Relaxed structures from a DFT study of an N dangling bond (backed by three Ga) near the interface of SiO2 on the polar faces of GaN

They can include metastable forms and reference structures, such as a clean host or a free molecule. Learned potentials proposed many of the starting structures, and made any amorphous part.

A reaction's end (Ga79H7N75O73Si33, net moment 1 μB), relaxed in r2SCAN:
267
Lattice="11.4786 0 0 -0.4415 11.4701 0 0.483 -0.349 25.1699" pbc="T T T"
N 2.306 8.848 0.44
N 8.462 7.201 0.516
N 4.596 11.113 0.609
N 9.383 4.181 0.705
N 6.252 4.88 0.75
N 3.225 5.733 0.722
N 0.12 6.48 0.721
N 5.414 8.01 0.692
N 10.712 9.562 0.831
N 7.724 10.353 0.848
N 1.891 0.461 0.851
N 10.316 1.187 0.911
N 7.199 1.924 0.902
N 1.012 3.468 0.853
N 4.112 2.722 0.971
Ga 4.075 9.347 1.224
Ga 8.017 5.431 1.274
Ga 1.883 7.062 1.27
Ga 10.256 7.734 1.26
Ga 7.201 8.547 1.331
Ga 1.032 10.089 1.323
Ga 6.761 0.112 1.392
Ga 3.721 0.882 1.356
Ga 8.979 2.43 1.443
Ga 2.765 3.995 1.442
Ga 11.124 4.738 1.367
Ga 5 6.201 1.377
Ga 0.566 1.702 1.506
Ga 5.882 3.185 1.53
Ga 9.457 10.888 1.5
N 10.252 7.772 3.249
N 4.093 9.314 3.225
N 3.68 0.887 3.337
N 11.148 4.72 3.325
N 8.061 5.492 3.262
N 4.988 6.252 3.318
N 1.899 7.043 3.254
N 7.191 8.533 3.284
N 1.023 10.067 3.285
N 6.754 0.117 3.351
N 0.585 1.674 3.426
N 8.953 2.434 3.395
N 5.87 3.187 3.444
N 2.768 3.974 3.375
N 9.419 10.842 3.423
Ga 0.121 6.519 3.91
Ga 8.508 7.257 3.943
Ga 5.415 8.046 3.928
Ga 2.35 8.812 3.935
Ga 1.914 0.373 3.971
Ga 10.29 1.166 4.031
Ga 7.192 1.896 4.016
Ga 4.085 2.675 4.008
Ga 1.001 3.471 4.003
Ga 9.377 4.236 3.97
Ga 6.317 4.993 3.987
Ga 3.217 5.767 3.954
Ga 10.744 9.536 3.953
Ga 7.637 10.311 3.977
Ga 4.545 11.075 3.966
N 1.898 0.372 5.926
N 1 3.454 5.935
N 9.374 4.237 5.921
N 6.307 4.994 5.934
N 3.231 5.755 5.9
N 0.129 6.514 5.883
N 8.508 7.268 5.907
N 5.428 8.042 5.901
N 2.353 8.82 5.898
N 10.751 9.549 5.906
N 7.638 10.314 5.933
N 4.548 11.081 5.93
N 10.289 1.155 5.978
N 7.177 1.906 5.953
N 4.08 2.685 5.959
Ga 8.942 2.443 6.546
Ga 11.151 4.723 6.538
Ga 1.909 7.03 6.51
Ga 10.273 7.782 6.543
Ga 6.758 0.119 6.576
Ga 3.655 0.884 6.563
Ga 0.598 1.663 6.573
Ga 5.861 3.208 6.563
Ga 2.753 3.986 6.563
Ga 8.056 5.5 6.599
Ga 4.987 6.263 6.578
Ga 7.191 8.538 6.577
Ga 4.115 9.302 6.579
Ga 1.019 10.072 6.582
Ga 9.418 10.81 6.553
N 1.934 7.033 8.439
N 6.769 0.124 8.534
N 3.648 0.888 8.516
N 0.611 1.655 8.531
N 8.925 2.44 8.474
N 5.849 3.215 8.511
N 2.723 3.998 8.505
N 11.145 4.702 8.482
N 4.993 6.26 8.543
N 10.267 7.785 8.498
N 7.202 8.543 8.543
N 9.439 10.797 8.504
N 8.037 5.496 8.564
N 4.132 9.302 8.554
N 1.021 10.079 8.56
Ga 10.273 1.16 9.025
Ga 0.164 6.508 9.008
Ga 7.169 1.934 9.14
Ga 4.054 2.715 9.072
Ga 9.377 4.207 9.138
Ga 4.55 11.118 9.135
Ga 1.912 0.383 9.236
Ga 0.981 3.447 9.194
Ga 6.268 4.971 9.247
Ga 3.219 5.76 9.186
Ga 8.516 7.271 9.207
Ga 5.465 8.014 9.215
Ga 2.34 8.782 9.151
Ga 10.752 9.53 9.215
Ga 7.678 10.327 9.177
N 10.238 1.171 10.902
N 0.231 6.509 10.873
N 3.992 2.747 10.957
N 7.13 1.943 11.09
N 9.362 4.192 11.078
N 3.231 5.753 11.11
N 2.378 8.786 11.101
N 7.745 10.353 11.126
N 4.54 11.138 11.12
N 0.906 3.417 11.219
N 8.515 7.256 11.185
N 5.49 8.038 11.237
N 1.934 0.393 11.294
N 6.221 4.942 11.26
N 10.796 9.474 11.257
Ga 4.133 9.327 11.493
Ga 11.111 4.83 11.612
Ga 6.805 0.146 11.711
Ga 3.753 1.035 11.75
Ga 0.439 1.56 11.715
Ga 8.927 2.403 11.676
Ga 5.725 3.106 11.735
Ga 10.355 7.582 11.678
Ga 9.543 10.894 11.689
Ga 2.724 3.987 11.803
Ga 8.022 5.436 11.777
Ga 1.899 6.986 11.796
Ga 7.277 8.604 11.897
Ga 1.101 10.021 11.927
Ga 4.919 6.254 11.967
O 10.638 6.03 13.063
O 10.969 0.315 13.196
O 4.89 2.031 13.215
H 2.737 3.927 13.327
H 1.685 6.921 13.304
O 8.945 1.978 13.441
O 6.656 -0.173 13.453
O 8.187 5.296 13.568
O 7.414 8.925 13.692
O 1.478 9.76 13.673
O 4.811 6.359 13.793
Si 9.61 5.568 14.25
Si 9.832 0.917 14.263
Si 7.084 10.345 14.413
Si 4.97 2.414 14.818
O 8.509 11.108 14.758
O 6.07 3.627 14.876
O 3.181 8.071 14.911
O 10.143 4.236 14.968
Si 2.399 9.487 14.952
O 3.558 10.637 14.966
Si 3.945 6.661 15.124
O 3.52 2.902 15.341
O 2.828 5.477 15.329
O 9.636 6.818 15.28
O 10.591 1.669 15.477
O 0.989 3.494 15.682
O 6.113 10.227 15.721
O 5.446 1.191 15.751
Si 10.902 3.196 15.94
Si 2.502 4.013 15.935
O 7.385 5.828 16.038
Si 4.75 11.071 15.985
Si 6.79 4.301 16.168
O 1.55 9.555 16.313
Si 8.533 6.935 16.444
O 4.801 6.775 16.538
O 7.915 3.279 16.707
O 8.198 8.513 16.66
O 10.511 9.865 16.861
O 5.634 4.43 17.304
O 10.362 3.344 17.479
O 2.63 4.096 17.522
Si 0.504 9.583 17.516
Si 9.031 9.642 17.492
O 4.241 10.793 17.494
O 8.118 10.965 17.684
Si 5.282 5.923 17.857
O 9.13 6.462 17.872
Si 8.831 3.192 18.053
O 0.529 8.157 18.308
O 0.922 10.784 18.541
O 6.612 6.423 18.688
O 8.586 1.809 18.834
Si 2.756 4.855 18.924
O 4.072 5.809 18.917
Si 4.885 -0.188 19.025
Si 8.018 0.307 18.997
O 9.383 9.185 19.014
O 6.427 0.268 19.149
O 8.359 4.353 19.092
Si 8.146 5.963 19.064
O 1.467 5.792 19.206
O 3.995 1.148 19.281
Si 1 7.29 19.599
O 2.913 3.649 19.967
O 4.036 10.038 20.01
Si 1.203 -0.148 20.07
O 2.277 8.038 20.246
O 1.651 1.393 20.29
Si 3.133 2.089 20.292
O 8.155 11.067 20.343
Si 9.439 10.092 20.365
O 8.609 6.612 20.461
O 10.703 11.09 20.49
H 10.92 3.739 20.734
O 11.242 7.125 20.656
Si 2.881 9.367 20.946
O 1.693 10.458 21.065
Si 9.78 7.353 21.303
O 9.488 8.939 21.483
O 3.97 2.179 21.67
O 5.356 0.023 22.336
O 3.257 8.922 22.471
Si 4.841 1.463 22.807
O 9.671 6.742 22.827
O 5.741 8.949 23.41
O 4.926 4.457 23.511
O 11.071 4.579 23.546
O 1.132 7.638 23.508
O 6.058 2.225 23.574
O 9.785 2.218 23.619
O 8.371 4.404 23.634
O 2.334 5.032 23.564
O 1.127 1.18 23.731
O 6.982 6.552 23.658
O 7.796 -0.257 23.805
O 4.284 6.899 23.803
O 8.329 8.626 23.834
Si 2.299 8.693 23.78
O 9.92 10.642 23.828
Ga 5.608 10.688 23.784
Ga 0.769 5.89 23.929
Si 8.537 7.04 23.944
O 1.649 10.191 23.875
O 3.706 1.025 23.952
Si 9.798 3.757 24.049
Ga 6.612 3.993 23.97
Ga 10.863 0.883 24.106
Si 3.783 5.372 24.094
Si 5.743 7.548 24.091
Si 8.453 10.16 24.247
Si 2.318 0.27 24.26
H 7.653 1.542 25.046
H 1.505 3.065 24.999
H 11.14 9.334 24.984
H 4.674 2.396 25.126

A reaction's end (Ga79H5N75O73Si33, net moment 1 μB), relaxed in r2SCAN:
265
Lattice="11.4786 0 0 -0.4415 11.4701 0 0.483 -0.349 25.1699" pbc="T T T"
N 2.298 8.856 0.436
N 8.453 7.209 0.505
N 4.587 11.109 0.609
N 9.371 4.19 0.697
N 6.241 4.895 0.737
N 3.216 5.738 0.696
N 0.111 6.49 0.709
N 5.406 8.017 0.682
N 0.989 3.471 0.833
N 10.699 9.568 0.817
N 7.71 10.361 0.833
N 1.859 0.456 0.867
N 10.304 1.194 0.9
N 7.198 1.922 0.882
N 4.089 2.705 1.112
Ga 10.244 7.741 1.25
Ga 4.066 9.345 1.222
Ga 3.7 0.862 1.332
Ga 8.007 5.442 1.263
Ga 1.874 7.069 1.255
Ga 7.192 8.554 1.319
Ga 1.015 10.085 1.321
Ga 6.75 0.117 1.386
Ga 8.97 2.438 1.431
Ga 2.737 4.009 1.399
Ga 11.111 4.749 1.353
Ga 4.987 6.208 1.364
Ga 0.547 1.71 1.508
Ga 5.886 3.187 1.482
Ga 9.444 10.894 1.485
N 1.889 7.048 3.24
N 10.241 7.778 3.239
N 4.083 9.316 3.22
N 6.743 0.121 3.343
N 3.666 0.88 3.332
N 2.752 3.982 3.35
N 11.136 4.727 3.312
N 8.05 5.499 3.251
N 4.976 6.258 3.305
N 7.181 8.539 3.273
N 1.01 10.067 3.281
N 0.57 1.681 3.424
N 8.942 2.44 3.383
N 5.863 3.193 3.415
N 9.408 10.847 3.41
Ga 3.207 5.772 3.938
Ga 0.111 6.525 3.898
Ga 8.497 7.263 3.933
Ga 5.406 8.05 3.919
Ga 2.339 8.815 3.928
Ga 10.73 9.541 3.945
Ga 1.899 0.375 3.963
Ga 10.275 1.171 4.024
Ga 7.181 1.903 4.002
Ga 4.074 2.679 3.978
Ga 0.988 3.478 3.991
Ga 9.366 4.243 3.958
Ga 6.305 4.997 3.969
Ga 7.627 10.316 3.969
Ga 4.536 11.077 3.958
N 1.886 0.378 5.918
N 7.165 1.913 5.939
N 4.069 2.691 5.936
N 0.99 3.461 5.923
N 9.363 4.243 5.909
N 6.296 4.999 5.918
N 3.221 5.76 5.886
N 0.119 6.52 5.871
N 8.497 7.275 5.897
N 5.419 8.047 5.892
N 2.343 8.825 5.89
N 10.738 9.555 5.899
N 7.628 10.32 5.924
N 4.539 11.086 5.923
N 10.276 1.16 5.969
Ga 3.644 0.892 6.549
Ga 8.93 2.45 6.535
Ga 5.848 3.213 6.549
Ga 2.745 3.99 6.549
Ga 11.14 4.73 6.527
Ga 1.899 7.034 6.5
Ga 10.262 7.787 6.535
Ga 9.406 10.816 6.546
Ga 6.748 0.126 6.567
Ga 0.587 1.67 6.562
Ga 8.045 5.506 6.587
Ga 4.976 6.268 6.566
Ga 7.18 8.544 6.569
Ga 4.105 9.307 6.571
Ga 1.008 10.077 6.573
N 1.924 7.038 8.428
N 6.759 0.131 8.524
N 3.638 0.895 8.503
N 0.601 1.662 8.52
N 8.915 2.447 8.463
N 5.838 3.222 8.498
N 2.714 4.004 8.492
N 11.135 4.709 8.471
N 4.983 6.266 8.532
N 10.257 7.792 8.489
N 7.191 8.551 8.535
N 4.122 9.308 8.546
N 9.428 10.804 8.497
N 8.027 5.503 8.553
N 1.01 10.085 8.551
Ga 10.262 1.167 9.015
Ga 0.155 6.515 8.997
Ga 7.158 1.942 9.131
Ga 4.044 2.722 9.062
Ga 9.367 4.214 9.128
Ga 2.33 8.788 9.141
Ga 4.54 11.125 9.126
Ga 1.902 0.391 9.225
Ga 0.972 3.454 9.182
Ga 6.258 4.977 9.237
Ga 3.209 5.766 9.176
Ga 8.506 7.278 9.199
Ga 5.455 8.02 9.207
Ga 10.742 9.536 9.208
Ga 7.668 10.334 9.171
N 10.228 1.178 10.893
N 3.982 2.754 10.947
N 0.222 6.516 10.862
N 7.121 1.95 11.08
N 9.352 4.201 11.067
N 3.222 5.76 11.1
N 2.369 8.793 11.089
N 7.735 10.361 11.12
N 4.531 11.145 11.111
N 0.897 3.425 11.207
N 8.505 7.265 11.178
N 5.481 8.045 11.23
N 1.924 0.401 11.283
N 6.212 4.95 11.251
N 10.788 9.481 11.251
Ga 4.123 9.334 11.485
Ga 11.102 4.837 11.601
Ga 6.795 0.155 11.706
Ga 3.743 1.043 11.739
Ga 0.43 1.569 11.703
Ga 8.917 2.411 11.666
Ga 5.716 3.114 11.727
Ga 10.346 7.589 11.669
Ga 9.534 10.902 11.682
Ga 2.714 3.994 11.794
Ga 8.013 5.444 11.769
Ga 1.89 6.994 11.785
Ga 7.267 8.613 11.895
Ga 1.094 10.03 11.918
Ga 4.91 6.261 11.96
O 10.632 6.039 13.052
O 10.959 0.323 13.187
O 4.885 2.045 13.207
H 2.724 3.938 13.319
H 1.678 6.933 13.295
O 6.644 -0.161 13.449
O 8.938 1.99 13.432
O 8.182 5.304 13.56
O 7.397 8.938 13.69
O 1.493 9.782 13.662
O 4.801 6.362 13.787
Si 9.606 5.579 14.241
Si 9.825 0.928 14.255
Si 7.072 10.36 14.412
Si 4.969 2.431 14.81
O 8.5 11.121 14.752
O 6.07 3.643 14.865
O 3.183 8.085 14.903
Si 2.402 9.502 14.948
O 10.144 4.249 14.96
O 3.555 10.655 14.981
Si 3.942 6.673 15.122
O 3.519 2.919 15.331
O 2.823 5.492 15.339
O 9.632 6.832 15.268
O 10.588 1.682 15.465
O 5.447 1.212 15.747
O 0.989 3.506 15.682
O 6.107 10.249 15.726
Si 10.901 3.207 15.932
Si 2.501 4.023 15.939
O 7.383 5.844 16.029
Si 4.746 11.096 15.997
Si 6.79 4.316 16.157
O 1.544 9.562 16.304
Si 8.531 6.95 16.434
O 4.801 6.789 16.534
O 7.915 3.295 16.7
O 8.199 8.528 16.652
O 10.51 9.883 16.859
O 5.634 4.442 17.294
O 10.362 3.356 17.47
O 2.634 4.09 17.527
Si 0.504 9.596 17.512
Si 9.03 9.655 17.488
O 4.238 10.84 17.511
O 8.118 10.979 17.683
Si 5.281 5.934 17.851
O 9.13 6.476 17.861
Si 8.831 3.207 18.044
O 0.523 8.168 18.3
O 0.929 10.799 18.533
O 6.613 6.433 18.682
O 8.592 1.824 18.828
Si 2.759 4.857 18.926
O 4.073 5.814 18.911
Si 4.894 -0.163 19.049
Si 8.027 0.323 18.997
O 9.381 9.195 19.01
O 8.367 4.368 19.086
Si 8.149 5.977 19.056
O 6.439 0.283 19.162
O 1.467 5.797 19.194
O 4.021 1.173 19.349
Si 1.004 7.297 19.585
O 2.92 3.662 19.983
O 4.054 10.049 20.02
Si 1.212 -0.139 20.066
O 2.29 8.044 20.215
O 1.656 1.4 20.303
Si 3.134 2.108 20.343
O 8.166 11.083 20.342
Si 9.447 10.104 20.36
O 8.615 6.628 20.45
O 10.71 11.1 20.481
O 11.251 7.135 20.651
Si 2.887 9.367 20.933
O 1.694 10.452 21.052
Si 9.787 7.365 21.294
O 9.497 8.951 21.477
O 3.917 2.216 21.752
O 5.237 0.07 22.431
O 3.257 8.898 22.45
O 9.673 6.752 22.817
Si 4.8 1.539 22.913
O 5.736 8.964 23.399
O 4.925 4.488 23.465
O 11.069 4.593 23.543
O 2.323 5.066 23.535
O 1.113 7.678 23.516
O 9.777 2.235 23.609
O 6.08 2.255 23.611
O 8.369 4.435 23.633
O 6.973 6.565 23.643
O 1.117 1.185 23.723
O 7.78 -0.254 23.779
O 4.276 6.919 23.799
O 8.327 8.63 23.822
Si 2.307 8.71 23.77
Ga 5.59 10.699 23.792
O 9.907 10.655 23.816
Ga 0.758 5.917 23.914
Si 8.532 7.042 23.93
O 1.724 10.235 23.855
Si 9.792 3.775 24.04
Ga 6.6 4.023 23.963
Ga 10.85 0.895 24.094
O 3.684 1.16 24.096
Si 3.777 5.386 24.064
Si 5.737 7.563 24.079
Si 8.439 10.167 24.229
Si 2.318 0.309 24.284
H 7.652 1.539 25.025
H 1.472 3.059 24.98
H 11.129 9.335 24.969

A reaction's end (Ga79H7N75O73Si33, net moment 1 μB), relaxed in HSE06:
267
Lattice="11.4786 0 0 -0.4415 11.4701 0 0.483 -0.349 25.1699" pbc="T T T"
N 8.457 7.223 0.516
N 2.288 8.871 0.451
N 4.607 11.111 0.607
N 9.361 4.202 0.704
N 6.227 4.906 0.732
N 3.212 5.751 0.656
N 0.11 6.494 0.715
N 5.418 8.04 0.69
N 10.696 9.575 0.845
N 1.864 0.457 0.875
N 10.308 1.206 0.918
N 7.196 1.936 0.897
N 0.963 3.481 0.883
N 7.723 10.37 0.859
N 4.075 2.709 1.094
Ga 4.068 9.357 1.222
Ga 3.709 0.854 1.315
Ga 7.994 5.452 1.26
Ga 1.872 7.076 1.252
Ga 10.247 7.75 1.264
Ga 7.2 8.567 1.334
Ga 1.01 10.09 1.342
Ga 6.758 0.126 1.393
Ga 8.97 2.449 1.442
Ga 2.727 4.03 1.388
Ga 11.093 4.764 1.374
Ga 4.979 6.226 1.351
Ga 0.552 1.71 1.527
Ga 5.877 3.198 1.48
Ga 9.451 10.907 1.507
N 8.044 5.509 3.25
N 1.889 7.055 3.237
N 4.082 9.326 3.22
N 6.744 0.131 3.349
N 3.668 0.892 3.321
N 2.752 3.995 3.341
N 11.129 4.741 3.327
N 4.971 6.271 3.294
N 10.241 7.786 3.25
N 7.182 8.548 3.284
N 1.01 10.075 3.296
N 0.573 1.686 3.439
N 8.943 2.451 3.392
N 5.86 3.204 3.411
N 9.409 10.858 3.427
Ga 3.206 5.781 3.935
Ga 0.112 6.536 3.904
Ga 8.496 7.27 3.937
Ga 5.404 8.059 3.917
Ga 2.341 8.821 3.93
Ga 1.905 0.384 3.967
Ga 10.276 1.182 4.033
Ga 7.177 1.915 4
Ga 4.072 2.69 3.972
Ga 0.989 3.489 3.989
Ga 9.359 4.254 3.963
Ga 6.299 5.008 3.962
Ga 10.73 9.55 3.955
Ga 7.627 10.327 3.974
Ga 4.535 11.089 3.955
N 1.887 0.386 5.919
N 7.163 1.923 5.937
N 4.067 2.7 5.93
N 0.989 3.471 5.921
N 9.36 4.252 5.912
N 6.293 5.009 5.912
N 3.22 5.768 5.882
N 0.119 6.53 5.875
N 8.496 7.282 5.899
N 5.417 8.055 5.89
N 2.343 8.831 5.891
N 10.737 9.562 5.904
N 7.626 10.329 5.928
N 4.537 11.094 5.92
N 10.275 1.17 5.976
Ga 3.645 0.901 6.545
Ga 8.927 2.46 6.533
Ga 5.845 3.223 6.542
Ga 2.744 3.999 6.544
Ga 11.139 4.738 6.523
Ga 1.899 7.041 6.499
Ga 10.261 7.795 6.536
Ga 9.405 10.824 6.546
Ga 6.746 0.136 6.561
Ga 0.587 1.679 6.559
Ga 8.04 5.515 6.585
Ga 4.974 6.276 6.561
Ga 7.178 8.551 6.565
Ga 4.104 9.315 6.567
Ga 1.008 10.084 6.57
N 1.921 7.045 8.426
N 6.757 0.14 8.518
N 3.637 0.903 8.498
N 0.6 1.669 8.515
N 8.912 2.455 8.46
N 5.835 3.23 8.491
N 2.712 4.011 8.486
N 11.133 4.716 8.467
N 8.023 5.511 8.549
N 4.981 6.272 8.526
N 10.254 7.798 8.489
N 7.189 8.557 8.53
N 4.12 9.315 8.543
N 1.009 10.092 8.545
N 9.427 10.81 8.494
Ga 10.261 1.175 9.005
Ga 0.152 6.52 8.993
Ga 7.155 1.95 9.122
Ga 4.043 2.73 9.054
Ga 9.364 4.223 9.119
Ga 2.326 8.795 9.133
Ga 4.539 11.134 9.116
Ga 1.901 0.396 9.216
Ga 0.97 3.461 9.175
Ga 6.256 4.985 9.232
Ga 3.208 5.772 9.168
Ga 8.502 7.284 9.193
Ga 5.454 8.024 9.198
Ga 10.742 9.544 9.202
Ga 7.665 10.342 9.161
N 10.227 1.185 10.881
N 3.981 2.76 10.938
N 0.215 6.521 10.858
N 7.117 1.957 11.07
N 9.349 4.208 11.057
N 3.221 5.766 11.092
N 2.366 8.801 11.08
N 7.734 10.37 11.108
N 4.528 11.151 11.1
N 0.891 3.43 11.196
N 6.21 4.956 11.245
N 8.501 7.273 11.172
N 5.477 8.051 11.219
N 10.786 9.487 11.243
N 1.923 0.406 11.274
Ga 4.12 9.34 11.458
Ga 8.916 2.416 11.65
Ga 11.096 4.843 11.592
Ga 6.792 0.162 11.691
Ga 3.74 1.048 11.722
Ga 0.429 1.575 11.685
Ga 5.712 3.12 11.716
Ga 10.342 7.596 11.657
Ga 9.533 10.91 11.665
Ga 2.708 3.999 11.78
Ga 8.013 5.45 11.763
Ga 1.887 7 11.77
Ga 7.262 8.624 11.88
Ga 1.092 10.034 11.915
Ga 4.906 6.266 11.952
O 10.624 6.041 13.046
O 10.956 0.333 13.166
O 4.871 2.061 13.202
H 2.714 3.934 13.31
H 1.67 6.939 13.285
O 6.641 -0.144 13.434
O 8.95 2.002 13.413
O 8.188 5.302 13.552
O 7.387 8.961 13.671
O 1.5 9.774 13.656
O 4.787 6.361 13.779
Si 9.827 0.937 14.235
Si 9.606 5.576 14.237
Si 7.067 10.379 14.393
O 8.497 11.135 14.727
Si 4.952 2.426 14.808
O 6.061 3.626 14.884
O 3.171 8.066 14.908
Si 2.392 9.481 14.949
O 10.148 4.253 14.963
O 3.547 10.627 14.998
Si 3.936 6.66 15.119
O 3.506 2.919 15.334
O 2.818 5.482 15.337
O 9.62 6.821 15.271
O 10.591 1.684 15.446
O 5.412 1.2 15.739
O 0.983 3.504 15.697
O 6.11 10.263 15.71
Si 10.895 3.204 15.931
Si 2.493 4.022 15.946
O 7.383 5.817 16.037
Si 4.74 11.084 15.997
Si 6.783 4.295 16.173
O 1.526 9.528 16.298
Si 8.526 6.924 16.442
O 4.801 6.767 16.529
O 7.905 3.275 16.714
O 8.189 8.498 16.672
O 10.505 9.831 16.866
O 5.633 4.43 17.308
O 10.351 3.336 17.467
O 2.627 4.103 17.533
Si 0.5 9.562 17.514
Si 9.027 9.623 17.5
O 4.253 10.818 17.515
O 8.13 10.954 17.692
Si 5.286 5.925 17.85
O 9.129 6.446 17.864
Si 8.827 3.186 18.051
O 0.551 8.149 18.326
O 0.916 10.779 18.516
O 6.619 6.416 18.682
O 8.589 1.803 18.83
Si 2.775 4.849 18.938
O 4.082 5.812 18.914
Si 8.034 0.3 19.001
O 9.381 9.174 19.019
Si 4.905 -0.19 19.053
O 8.368 4.346 19.095
Si 8.15 5.954 19.061
O 6.448 0.251 19.163
O 1.49 5.786 19.239
O 4.034 1.147 19.344
Si 1.014 7.283 19.619
Si 1.204 -0.143 20.039
O 2.959 3.642 19.977
O 4.049 10.031 20.028
O 1.646 1.401 20.246
Si 3.132 2.08 20.32
O 2.278 8.04 20.279
O 8.175 11.068 20.346
Si 9.45 10.088 20.36
O 8.618 6.608 20.452
O 10.712 11.084 20.471
O 11.246 7.113 20.661
Si 2.878 9.38 20.956
O 1.699 10.479 21.037
Si 9.783 7.351 21.297
O 9.502 8.937 21.476
O 3.87 2.142 21.755
O 5.454 0.116 22.326
O 3.231 8.978 22.498
O 9.664 6.753 22.825
Si 4.818 1.475 22.867
O 4.985 4.665 23.371
O 2.352 5.237 23.432
O 5.79 8.995 23.385
O 1.079 7.691 23.53
O 9.807 2.245 23.619
O 8.358 4.41 23.635
O 11.072 4.596 23.562
O 5.949 2.311 23.669
H 2.82 3.29 23.711
O 6.995 6.605 23.662
O 7.815 -0.215 23.84
O 1.154 1.203 23.761
O 4.277 7.023 23.835
Si 2.267 8.714 23.797
O 8.362 8.663 23.839
Ga 5.63 10.724 23.774
O 9.93 10.675 23.847
Ga 0.747 5.935 23.916
Si 8.545 7.079 23.947
O 1.572 10.186 23.897
O 3.764 0.846 24.009
Si 9.788 3.781 24.049
Ga 6.578 4.056 23.952
Si 3.8 5.477 24.019
Ga 10.877 0.912 24.114
Si 5.765 7.608 24.088
H 3.227 2.899 24.194
Si 2.302 0.243 24.29
Si 8.466 10.192 24.264
H 7.663 1.543 25.043
H 1.432 3.042 25.037
H 11.136 9.35 25
